Relaxed structures from a DFT study of Si at the Σ3 (111)[1-10] symmetric tilt grain boundary in fcc Cu

They can include metastable forms and reference structures, such as a clean host or a free molecule. Learned potentials proposed many of the starting structures, and made any amorphous part.

A periodic cell (143 Cu and 1 Si atoms), relaxed in r2SCAN with the first 12 atoms held:
144
Lattice="7.5851 -4.3793 0 7.5851 4.3793 0 0 0 24.7719" pbc="T T T"
Cu 5.057 -2.19 0
Cu 7.585 -2.19 0
Cu 10.113 -2.19 0
Cu 1.264 0 0
Cu 3.793 0 0
Cu 6.321 0 0
Cu 8.849 0 0
Cu 11.378 0 0
Cu 13.906 0 0
Cu 5.057 2.19 0
Cu 7.585 2.19 0
Cu 10.113 2.19 0
Cu 6.314 -2.916 2.067
Cu 8.843 -2.916 2.067
Cu 2.522 -0.726 2.067
Cu 5.05 -0.726 2.067
Cu 7.579 -0.726 2.068
Cu 10.107 -0.727 2.068
Cu 12.635 -0.727 2.068
Cu 3.787 1.464 2.067
Cu 6.315 1.463 2.068
Cu 8.843 1.463 2.067
Cu 11.371 1.464 2.067
Cu 7.578 3.653 2.067
Cu 7.572 -3.642 4.128
Cu 3.78 -1.452 4.13
Cu 6.308 -1.453 4.129
Cu 8.837 -1.452 4.13
Cu 11.365 -1.454 4.13
Cu 2.515 0.737 4.128
Cu 5.044 0.738 4.13
Cu 7.573 0.738 4.13
Cu 10.1 0.737 4.13
Cu 12.629 0.737 4.129
Cu 6.308 2.927 4.13
Cu 8.836 2.927 4.128
Cu 5.04 -2.18 6.194
Cu 7.567 -2.18 6.193
Cu 10.094 -2.18 6.193
Cu 1.245 0.011 6.19
Cu 3.772 0.011 6.193
Cu 6.302 0.011 6.189
Cu 8.831 0.012 6.194
Cu 11.359 0.011 6.189
Cu 13.888 0.011 6.193
Cu 5.037 2.199 6.194
Cu 7.567 2.201 6.193
Cu 10.094 2.202 6.193
Cu 6.301 -2.908 8.262
Cu 8.825 -2.907 8.259
Cu 2.503 -0.715 8.258
Cu 5.035 -0.716 8.251
Cu 7.56 -0.715 8.251
Cu 10.091 -0.716 8.252
Cu 12.616 -0.716 8.251
Cu 3.766 1.472 8.261
Cu 6.297 1.472 8.252
Cu 8.825 1.477 8.261
Cu 11.355 1.472 8.251
Cu 7.562 3.664 8.259
Cu 7.561 -3.636 10.334
Cu 3.778 -1.451 10.307
Cu 6.296 -1.444 10.317
Cu 8.82 -1.426 10.307
Cu 11.345 -1.444 10.317
Cu 2.494 0.744 10.332
Cu 5.026 0.742 10.317
Cu 10.088 0.75 10.317
Cu 12.615 0.743 10.317
Cu 7.554 0.75 10.317
Cu 6.277 2.928 10.307
Cu 8.82 2.942 10.332
Cu 5.03 -2.175 12.386
Cu 7.561 -2.175 12.386
Cu 10.07 -2.176 12.386
Si 1.232 0.018 12.386
Cu 3.751 0.012 12.386
Cu 6.287 0.018 12.386
Cu 8.816 0.027 12.386
Cu 11.345 0.02 12.386
Cu 13.881 0.014 12.386
Cu 5.016 2.204 12.386
Cu 7.551 2.22 12.386
Cu 10.082 2.22 12.386
Cu 7.562 -3.636 14.44
Cu 2.496 0.743 14.44
Cu 8.822 2.941 14.44
Cu 3.779 -1.452 14.465
Cu 6.296 -1.444 14.456
Cu 8.821 -1.428 14.466
Cu 11.345 -1.443 14.455
Cu 5.027 0.742 14.456
Cu 7.555 0.749 14.456
Cu 10.088 0.749 14.456
Cu 12.615 0.743 14.456
Cu 6.279 2.928 14.466
Cu 6.302 -2.909 16.51
Cu 8.827 -2.908 16.514
Cu 2.505 -0.716 16.513
Cu 5.035 -0.716 16.521
Cu 7.56 -0.716 16.521
Cu 10.091 -0.716 16.521
Cu 12.617 -0.716 16.521
Cu 3.767 1.472 16.511
Cu 6.298 1.472 16.521
Cu 8.825 1.476 16.511
Cu 11.355 1.471 16.521
Cu 7.564 3.663 16.514
Cu 5.04 -2.18 18.578
Cu 7.568 -2.18 18.579
Cu 10.095 -2.179 18.579
Cu 1.246 0.01 18.582
Cu 3.773 0.011 18.579
Cu 6.302 0.012 18.583
Cu 8.83 0.012 18.579
Cu 11.358 0.01 18.583
Cu 13.889 0.01 18.579
Cu 5.036 2.2 18.579
Cu 7.567 2.201 18.579
Cu 10.094 2.201 18.579
Cu 7.572 -3.642 20.644
Cu 3.779 -1.452 20.642
Cu 6.308 -1.452 20.643
Cu 8.836 -1.451 20.642
Cu 11.364 -1.452 20.643
Cu 2.515 0.738 20.644
Cu 5.043 0.739 20.643
Cu 7.572 0.738 20.643
Cu 10.099 0.737 20.643
Cu 12.629 0.737 20.643
Cu 6.307 2.926 20.642
Cu 8.835 2.927 20.644
Cu 6.314 -2.915 22.705
Cu 8.842 -2.915 22.705
Cu 2.521 -0.726 22.705
Cu 5.05 -0.725 22.704
Cu 7.579 -0.725 22.705
Cu 10.107 -0.726 22.705
Cu 12.635 -0.727 22.705
Cu 3.786 1.465 22.706
Cu 6.314 1.464 22.705
Cu 8.842 1.463 22.706
Cu 11.37 1.464 22.704
Cu 7.578 3.653 22.705

A periodic cell (143 Cu and 1 Si atoms), relaxed in r2SCAN with the first 12 atoms held:
144
Lattice="7.5851 -4.3793 0 7.5851 4.3793 0 0 0 24.7719" pbc="T T T"
Cu 5.057 -2.19 0
Cu 7.585 -2.19 0
Cu 10.113 -2.19 0
Cu 1.264 0 0
Cu 3.793 0 0
Cu 6.321 0 0
Cu 8.849 0 0
Cu 11.378 0 0
Cu 13.906 0 0
Cu 5.057 2.19 0
Cu 7.585 2.19 0
Cu 10.113 2.19 0
Cu 6.314 -2.916 2.067
Cu 8.842 -2.915 2.066
Cu 2.522 -0.726 2.066
Cu 5.05 -0.726 2.067
Cu 7.578 -0.726 2.067
Cu 10.107 -0.726 2.067
Cu 12.636 -0.727 2.068
Cu 3.786 1.464 2.066
Cu 6.314 1.464 2.068
Cu 8.844 1.464 2.068
Cu 11.37 1.463 2.068
Cu 7.579 3.653 2.067
Cu 7.571 -3.641 4.129
Cu 3.778 -1.451 4.129
Cu 6.307 -1.452 4.131
Cu 8.835 -1.452 4.129
Cu 11.363 -1.452 4.129
Cu 2.513 0.739 4.125
Cu 5.041 0.738 4.129
Cu 7.571 0.738 4.127
Cu 10.1 0.738 4.131
Cu 12.628 0.738 4.127
Cu 6.307 2.927 4.131
Cu 8.835 2.928 4.129
Cu 5.037 -2.18 6.19
Cu 7.568 -2.18 6.198
Cu 10.093 -2.179 6.193
Cu 1.244 0.013 6.193
Cu 3.77 0.013 6.191
Cu 6.302 0.012 6.19
Cu 8.827 0.013 6.19
Cu 11.358 0.013 6.19
Cu 13.883 0.013 6.19
Cu 5.034 2.2 6.197
Cu 7.564 2.2 6.19
Cu 10.093 2.204 6.197
Cu 5.044 -0.723 8.242
Cu 10.089 -0.701 8.243
Cu 7.548 3.656 8.243
Cu 6.299 -2.908 8.257
Cu 8.83 -2.909 8.267
Cu 2.504 -0.71 8.265
Cu 7.564 -0.718 8.257
Cu 12.614 -0.717 8.257
Cu 3.763 1.471 8.265
Cu 6.295 1.47 8.258
Cu 8.824 1.478 8.257
Cu 11.355 1.477 8.258
Cu 7.566 -3.633 10.32
Cu 8.825 -1.452 10.32
Cu 11.343 -1.452 10.32
Cu 3.76 -1.435 10.32
Cu 6.293 -1.444 10.319
Si 2.5 0.746 10.328
Cu 5.019 0.745 10.32
Cu 7.556 0.746 10.319
Cu 10.085 0.747 10.319
Cu 12.614 0.747 10.319
Cu 6.292 2.936 10.319
Cu 8.825 2.945 10.32
Cu 5.024 -2.17 12.387
Cu 7.543 -2.165 12.401
Cu 10.082 -2.177 12.382
Cu 1.237 0.02 12.382
Cu 3.757 0.02 12.382
Cu 6.287 0.018 12.387
Cu 8.817 0.016 12.387
Cu 11.345 0.016 12.387
Cu 13.876 0.02 12.387
Cu 5.036 2.214 12.4
Cu 7.555 2.209 12.387
Cu 10.082 2.195 12.4
Cu 7.561 -3.635 14.454
Cu 3.766 -1.443 14.453
Cu 6.292 -1.443 14.461
Cu 8.825 -1.447 14.454
Cu 11.351 -1.446 14.453
Cu 2.503 0.745 14.459
Cu 5.029 0.745 14.453
Cu 7.559 0.745 14.455
Cu 10.087 0.741 14.46
Cu 12.615 0.745 14.455
Cu 6.298 2.937 14.461
Cu 8.824 2.936 14.453
Cu 6.302 -2.909 16.517
Cu 8.831 -2.909 16.519
Cu 2.509 -0.719 16.519
Cu 5.035 -0.717 16.518
Cu 7.566 -0.719 16.517
Cu 10.094 -0.72 16.518
Cu 12.621 -0.718 16.517
Cu 3.773 1.471 16.519
Cu 6.301 1.472 16.517
Cu 8.829 1.472 16.517
Cu 11.357 1.471 16.516
Cu 7.567 3.662 16.518
Cu 5.04 -2.181 18.579
Cu 7.57 -2.181 18.581
Cu 10.098 -2.181 18.582
Cu 1.249 0.009 18.582
Cu 3.776 0.009 18.582
Cu 6.305 0.01 18.579
Cu 8.834 0.01 18.579
Cu 11.361 0.01 18.579
Cu 13.89 0.008 18.579
Cu 5.04 2.2 18.581
Cu 7.568 2.2 18.579
Cu 10.096 2.199 18.581
Cu 7.572 -3.643 20.643
Cu 3.779 -1.453 20.643
Cu 6.308 -1.452 20.644
Cu 8.837 -1.452 20.644
Cu 11.365 -1.451 20.643
Cu 2.515 0.737 20.645
Cu 5.044 0.738 20.643
Cu 7.573 0.738 20.642
Cu 10.101 0.738 20.644
Cu 12.628 0.736 20.642
Cu 6.308 2.927 20.644
Cu 8.835 2.927 20.643
Cu 6.313 -2.917 22.704
Cu 8.842 -2.915 22.705
Cu 2.521 -0.726 22.705
Cu 5.049 -0.726 22.705
Cu 7.579 -0.725 22.705
Cu 10.107 -0.726 22.706
Cu 12.635 -0.726 22.705
Cu 3.786 1.464 22.705
Cu 6.314 1.464 22.705
Cu 8.843 1.464 22.705
Cu 11.37 1.463 22.705
Cu 7.578 3.653 22.705

A periodic cell (144 Cu and 1 Si atoms), relaxed in r2SCAN with the first 12 atoms held:
145
Lattice="7.5851 -4.3793 0 7.5851 4.3793 0 0 0 24.7719" pbc="T T T"
Cu 5.057 -2.19 0
Cu 7.585 -2.19 0
Cu 10.113 -2.19 0
Cu 1.264 0 0
Cu 3.793 0 0
Cu 6.321 0 0
Cu 8.849 0 0
Cu 11.378 0 0
Cu 13.906 0 0
Cu 5.057 2.19 0
Cu 7.585 2.19 0
Cu 10.113 2.19 0
Cu 6.312 -2.918 2.044
Cu 2.515 -0.718 2.043
Cu 7.583 -0.735 2.045
Cu 7.577 3.65 2.045
Cu 8.847 -2.914 2.051
Cu 5.05 -0.725 2.054
Cu 10.113 -0.725 2.06
Cu 12.633 -0.729 2.053
Cu 3.79 1.466 2.059
Cu 6.315 1.457 2.052
Cu 8.843 1.461 2.055
Cu 11.366 1.466 2.051
Cu 7.574 -3.641 4.079
Cu 6.308 -1.458 4.09
Cu 8.853 -1.453 4.103
Cu 3.75 -1.433 4.079
Cu 11.371 -1.45 4.126
Cu 5.047 0.735 4.118
Cu 7.575 0.704 4.084
Cu 10.101 0.741 4.118
Cu 12.621 0.738 4.085
Cu 2.522 0.752 4.103
Cu 6.305 2.918 4.085
Cu 8.831 2.93 4.09
Cu 7.599 -2.173 6.124
Cu 4.964 -2.139 6.067
Cu 1.267 0.036 6.124
Cu 13.89 0.013 6.103
Cu 7.564 2.12 6.073
Cu 10.104 -2.174 6.198
Cu 3.768 0.031 6.173
Cu 6.294 -0.02 6.175
Cu 8.846 -0.006 6.173
Cu 11.376 0.022 6.179
Cu 5.056 2.209 6.18
Cu 10.065 2.209 6.173
Cu 6.183 -2.757 7.974
Cu 7.633 3.493 7.979
Cu 2.51 -0.714 8.231
Cu 7.567 -0.716 8.233
Cu 10.139 -0.705 8.228
Cu 6.31 1.441 8.231
Cu 3.808 1.508 8.229
Cu 11.332 1.497 8.23
Cu 8.784 -2.93 8.306
Cu 5.007 -0.687 8.256
Cu 12.679 -0.682 8.26
Cu 8.839 1.434 8.253
Cu 6.932 -3.991 9.683
Cu 6.392 -1.58 10.346
Cu 3.774 -1.436 10.334
Cu 11.369 -1.435 10.333
Cu 8.933 -1.257 10.268
Cu 5.105 0.628 10.334
Cu 2.72 0.744 10.266
Cu 7.57 0.746 10.334
Cu 10.022 0.868 10.333
Cu 8.754 3.091 10.344
Cu 12.392 0.77 10.378
Cu 6.205 2.732 10.379
Si 8.285 -3.217 11.082
Cu 13.967 0.065 12.311
Cu 5.022 -2.155 12.438
Cu 10.056 -2.194 12.443
Cu 3.801 0.017 12.442
Cu 8.842 0.043 12.44
Cu 11.353 -0.01 12.441
Cu 6.277 0.069 12.43
Cu 5.009 2.22 12.443
Cu 7.571 2.188 12.437
Cu 10.125 2.164 12.429
Cu 7.477 -1.987 12.701
Cu 1.361 -0.15 12.702
Cu 3.742 -1.435 14.507
Cu 11.37 -1.44 14.506
Cu 7.56 0.71 14.508
Cu 10.113 0.726 14.514
Cu 12.645 0.749 14.466
Cu 5.032 0.768 14.515
Cu 6.318 2.95 14.467
Cu 7.568 -3.636 14.56
Cu 6.227 -1.41 14.604
Cu 8.862 -1.431 14.586
Cu 2.54 0.763 14.588
Cu 8.826 2.849 14.602
Cu 12.64 -0.711 16.545
Cu 11.371 1.474 16.55
Cu 6.3 -2.909 16.584
Cu 8.834 -2.911 16.606
Cu 2.506 -0.721 16.596
Cu 5.014 -0.7 16.596
Cu 7.566 -0.725 16.598
Cu 10.118 -0.719 16.591
Cu 8.837 1.436 16.595
Cu 3.788 1.488 16.592
Cu 6.312 1.475 16.55
Cu 7.567 3.652 16.584
Cu 5.042 -2.178 18.625
Cu 7.568 -2.183 18.64
Cu 10.102 -2.179 18.639
Cu 1.248 0.005 18.64
Cu 3.773 0.017 18.637
Cu 6.307 0.015 18.625
Cu 8.84 0 18.638
Cu 11.375 0.012 18.618
Cu 13.894 0.008 18.623
Cu 5.051 2.206 18.618
Cu 7.573 2.193 18.624
Cu 10.104 2.193 18.623
Cu 7.573 -3.644 20.68
Cu 3.782 -1.452 20.675
Cu 6.309 -1.451 20.677
Cu 8.839 -1.454 20.682
Cu 11.371 -1.451 20.673
Cu 2.516 0.737 20.682
Cu 5.047 0.741 20.672
Cu 7.576 0.736 20.676
Cu 10.106 0.735 20.673
Cu 12.634 0.737 20.673
Cu 6.312 2.927 20.672
Cu 8.84 2.922 20.676
Cu 6.315 -2.916 22.722
Cu 8.843 -2.916 22.723
Cu 2.522 -0.727 22.721
Cu 5.051 -0.725 22.721
Cu 7.58 -0.726 22.723
Cu 10.109 -0.726 22.721
Cu 12.638 -0.727 22.721
Cu 3.788 1.464 22.721
Cu 6.316 1.464 22.72
Cu 8.845 1.461 22.722
Cu 11.373 1.462 22.72
Cu 7.58 3.652 22.722

A slab (143 Cu and 1 Si atoms), relaxed in r2SCAN with the first 12 atoms held:
144
Lattice="7.5851 -4.3793 0 7.5851 4.3793 0 0 0 35.64" pbc="T T F"
Cu 5.057 -2.19 18.85
Cu 7.586 -2.19 18.85
Cu 10.114 -2.19 18.85
Cu 1.265 0 18.85
Cu 3.793 0 18.85
Cu 6.322 0 18.85
Cu 8.85 0 18.85
Cu 11.378 0 18.85
Cu 13.907 0 18.85
Cu 5.057 2.189 18.85
Cu 7.586 2.189 18.85
Cu 10.114 2.189 18.85
Cu 5.051 -2.188 6.479
Cu 7.596 -2.213 6.457
Cu 10.095 -2.213 6.455
Si 1.259 0.001 6.456
Cu 3.76 0.001 6.456
Cu 6.317 0.001 6.473
Cu 8.845 -0.001 6.476
Cu 11.374 0.001 6.473
Cu 13.93 -0.001 6.459
Cu 5.054 2.192 6.476
Cu 7.594 2.216 6.456
Cu 10.096 2.216 6.457
Cu 7.594 -3.656 8.535
Cu 3.797 -1.461 8.526
Cu 6.327 -1.464 8.507
Cu 8.848 -1.452 8.524
Cu 11.367 -1.463 8.505
Cu 2.517 0.725 8.533
Cu 5.046 0.726 8.507
Cu 7.583 0.739 8.506
Cu 10.111 0.741 8.507
Cu 12.647 0.727 8.509
Cu 6.312 2.916 8.525
Cu 8.847 2.933 8.534
Cu 6.321 -2.92 10.576
Cu 8.851 -2.917 10.599
Cu 2.533 -0.732 10.6
Cu 5.061 -0.728 10.573
Cu 7.585 -0.732 10.573
Cu 10.117 -0.731 10.573
Cu 12.642 -0.73 10.573
Cu 3.797 1.46 10.576
Cu 6.324 1.458 10.574
Cu 8.85 1.458 10.577
Cu 11.376 1.459 10.574
Cu 7.583 3.646 10.6
Cu 5.052 -2.185 12.643
Cu 7.579 -2.187 12.65
Cu 10.114 -2.186 12.649
Cu 6.318 0.003 12.639
Cu 8.846 -0.002 12.642
Cu 11.374 0.002 12.639
Cu 5.055 2.193 12.643
Cu 1.261 0.001 12.658
Cu 3.792 0.004 12.65
Cu 13.899 0.004 12.65
Cu 7.582 2.188 12.653
Cu 10.11 2.188 12.651
Cu 7.581 -3.647 14.716
Cu 3.791 -1.458 14.714
Cu 6.317 -1.456 14.713
Cu 8.848 -1.459 14.713
Cu 11.376 -1.457 14.712
Cu 2.528 0.732 14.716
Cu 5.057 0.733 14.713
Cu 7.583 0.729 14.713
Cu 10.112 0.729 14.712
Cu 12.637 0.732 14.713
Cu 6.318 2.921 14.715
Cu 8.848 2.92 14.718
Cu 6.317 -2.917 16.777
Cu 8.847 -2.918 16.778
Cu 2.528 -0.729 16.778
Cu 5.055 -0.727 16.779
Cu 7.583 -0.729 16.779
Cu 10.111 -0.729 16.78
Cu 12.639 -0.728 16.779
Cu 3.792 1.463 16.778
Cu 6.32 1.461 16.779
Cu 8.847 1.459 16.779
Cu 11.374 1.461 16.779
Cu 7.583 3.651 16.779
Cu 6.322 -2.921 20.919
Cu 8.851 -2.92 20.921
Cu 2.529 -0.731 20.92
Cu 5.058 -0.73 20.92
Cu 7.585 -0.729 20.92
Cu 10.115 -0.731 20.919
Cu 12.643 -0.731 20.919
Cu 3.794 1.459 20.92
Cu 6.322 1.46 20.92
Cu 8.851 1.458 20.92
Cu 11.379 1.459 20.921
Cu 7.587 3.648 20.919
Cu 7.586 -3.651 22.985
Cu 3.794 -1.46 22.986
Cu 6.322 -1.462 22.985
Cu 8.851 -1.461 22.986
Cu 11.38 -1.461 22.985
Cu 2.53 0.73 22.986
Cu 5.059 0.729 22.986
Cu 7.588 0.729 22.985
Cu 10.115 0.728 22.985
Cu 12.643 0.729 22.986
Cu 6.323 2.919 22.985
Cu 8.851 2.919 22.986
Cu 7.586 -2.19 25.05
Cu 6.323 0 25.05
Cu 5.059 -2.19 25.051
Cu 10.114 -2.189 25.052
Cu 1.266 0.001 25.051
Cu 3.794 0 25.051
Cu 8.851 0 25.051
Cu 11.379 -0.001 25.052
Cu 13.908 0 25.052
Cu 5.058 2.19 25.051
Cu 7.587 2.189 25.05
Cu 10.116 2.189 25.051
Cu 6.321 -2.919 27.112
Cu 8.848 -2.919 27.11
Cu 2.528 -0.731 27.11
Cu 5.057 -0.73 27.11
Cu 7.585 -0.729 27.112
Cu 10.113 -0.73 27.112
Cu 12.642 -0.729 27.112
Cu 3.791 1.46 27.111
Cu 6.32 1.461 27.11
Cu 8.849 1.46 27.11
Cu 11.38 1.46 27.113
Cu 7.586 3.65 27.111
Cu 7.588 -3.65 29.154
Cu 3.795 -1.461 29.155
Cu 6.323 -1.461 29.154
Cu 8.852 -1.461 29.155
Cu 11.38 -1.46 29.154
Cu 2.531 0.729 29.152
Cu 5.059 0.729 29.152
Cu 7.587 0.729 29.154
Cu 10.115 0.73 29.154
Cu 12.645 0.729 29.158
Cu 6.323 2.919 29.154
Cu 8.851 2.92 29.154

A slab (143 Cu and 1 Si atoms), relaxed in r2SCAN with the first 12 atoms held:
144
Lattice="7.5851 -4.3793 0 7.5851 4.3793 0 0 0 35.64" pbc="T T F"
Cu 5.057 -2.19 18.85
Cu 7.586 -2.19 18.85
Cu 10.114 -2.19 18.85
Cu 1.265 0 18.85
Cu 3.793 0 18.85
Cu 6.322 0 18.85
Cu 8.85 0 18.85
Cu 11.378 0 18.85
Cu 13.907 0 18.85
Cu 5.057 2.189 18.85
Cu 7.586 2.189 18.85
Cu 10.114 2.189 18.85
Cu 5.058 -2.184 6.479
Cu 7.587 -2.184 6.479
Cu 10.115 -2.183 6.479
Cu 1.266 0.006 6.479
Cu 3.794 0.006 6.479
Cu 6.322 0.006 6.479
Cu 8.851 0.006 6.48
Cu 11.379 0.006 6.479
Cu 13.907 0.006 6.48
Cu 5.058 2.196 6.479
Cu 7.587 2.196 6.479
Cu 10.115 2.196 6.479
Cu 7.585 -3.643 8.522
Cu 3.793 -1.453 8.522
Cu 6.321 -1.453 8.521
Cu 8.849 -1.453 8.522
Cu 11.378 -1.453 8.521
Cu 2.529 0.736 8.522
Cu 5.057 0.737 8.522
Cu 7.585 0.736 8.522
Cu 10.114 0.737 8.522
Cu 12.642 0.737 8.522
Cu 6.321 2.926 8.522
Cu 8.849 2.926 8.521
Cu 6.324 -2.915 10.582
Cu 8.852 -2.915 10.581
Cu 2.531 -0.725 10.581
Cu 5.059 -0.725 10.581
Cu 7.588 -0.725 10.581
Cu 10.116 -0.725 10.581
Cu 12.645 -0.725 10.581
Cu 3.795 1.465 10.581
Cu 6.324 1.464 10.582
Cu 8.852 1.464 10.581
Cu 11.38 1.464 10.582
Cu 7.588 3.654 10.581
Cu 5.059 -2.185 12.647
Cu 7.587 -2.185 12.647
Cu 10.115 -2.186 12.647
Cu 1.266 0.004 12.647
Cu 3.794 0.004 12.647
Cu 6.322 0.004 12.647
Cu 8.851 0.004 12.647
Cu 11.379 0.004 12.647
Cu 13.907 0.004 12.647
Cu 5.058 2.194 12.647
Cu 7.587 2.194 12.647
Cu 10.115 2.194 12.647
Cu 7.585 -3.645 14.714
Cu 3.792 -1.456 14.714
Cu 6.321 -1.456 14.715
Cu 8.849 -1.456 14.714
Cu 11.377 -1.456 14.714
Cu 2.528 0.734 14.714
Cu 5.057 0.734 14.714
Cu 7.585 0.734 14.714
Cu 10.113 0.734 14.714
Cu 12.642 0.734 14.714
Cu 6.321 2.923 14.714
Cu 8.849 2.924 14.714
Cu 6.319 -2.916 16.779
Cu 8.848 -2.916 16.779
Cu 2.527 -0.727 16.779
Cu 5.055 -0.727 16.779
Cu 7.584 -0.726 16.779
Cu 10.112 -0.727 16.779
Cu 12.64 -0.727 16.778
Cu 3.791 1.463 16.779
Cu 6.319 1.463 16.779
Cu 8.848 1.463 16.778
Cu 11.376 1.462 16.779
Cu 7.584 3.653 16.779
Cu 6.322 -2.918 20.921
Cu 8.85 -2.918 20.917
Cu 2.529 -0.729 20.92
Cu 5.058 -0.729 20.922
Cu 7.585 -0.729 20.921
Cu 10.114 -0.729 20.92
Cu 12.642 -0.729 20.92
Cu 3.793 1.461 20.92
Cu 6.321 1.461 20.918
Cu 8.85 1.461 20.921
Cu 11.379 1.461 20.917
Cu 7.586 3.65 20.92
Cu 7.584 -3.646 22.985
Cu 3.791 -1.459 22.984
Cu 6.321 -1.457 22.992
Cu 8.848 -1.456 22.985
Cu 11.376 -1.457 22.99
Cu 2.527 0.733 22.984
Cu 5.057 0.735 22.984
Cu 7.582 0.734 22.983
Cu 10.114 0.733 22.983
Cu 12.639 0.734 22.983
Cu 6.321 2.922 22.983
Cu 8.848 2.923 22.99
Cu 3.809 -0.006 25.04
Cu 8.852 0.017 25.041
Cu 13.895 -0.006 25.04
Cu 5.06 -2.188 25.054
Cu 7.591 -2.19 25.058
Cu 10.113 -2.19 25.058
Cu 1.267 0.006 25.057
Cu 6.324 0.001 25.054
Cu 11.379 0.003 25.055
Cu 5.059 2.19 25.055
Cu 7.586 2.192 25.055
Cu 10.117 2.192 25.055
Cu 6.333 -2.915 27.113
Si 8.853 -2.918 27.107
Cu 2.525 -0.721 27.113
Cu 5.059 -0.727 27.121
Cu 7.59 -0.737 27.113
Cu 10.113 -0.738 27.112
Cu 12.645 -0.726 27.121
Cu 3.786 1.464 27.113
Cu 6.323 1.462 27.119
Cu 8.851 1.461 27.121
Cu 11.38 1.462 27.118
Cu 7.595 3.66 27.112
Cu 7.597 -3.642 29.151
Cu 3.792 -1.454 29.16
Cu 6.316 -1.453 29.183
Cu 8.852 -1.467 29.151
Cu 11.39 -1.453 29.181
Cu 2.523 0.737 29.152
Cu 5.055 0.734 29.161
Cu 7.588 0.727 29.16
Cu 10.117 0.728 29.159
Cu 12.65 0.735 29.16
Cu 6.328 2.924 29.159
Cu 8.853 2.912 29.181
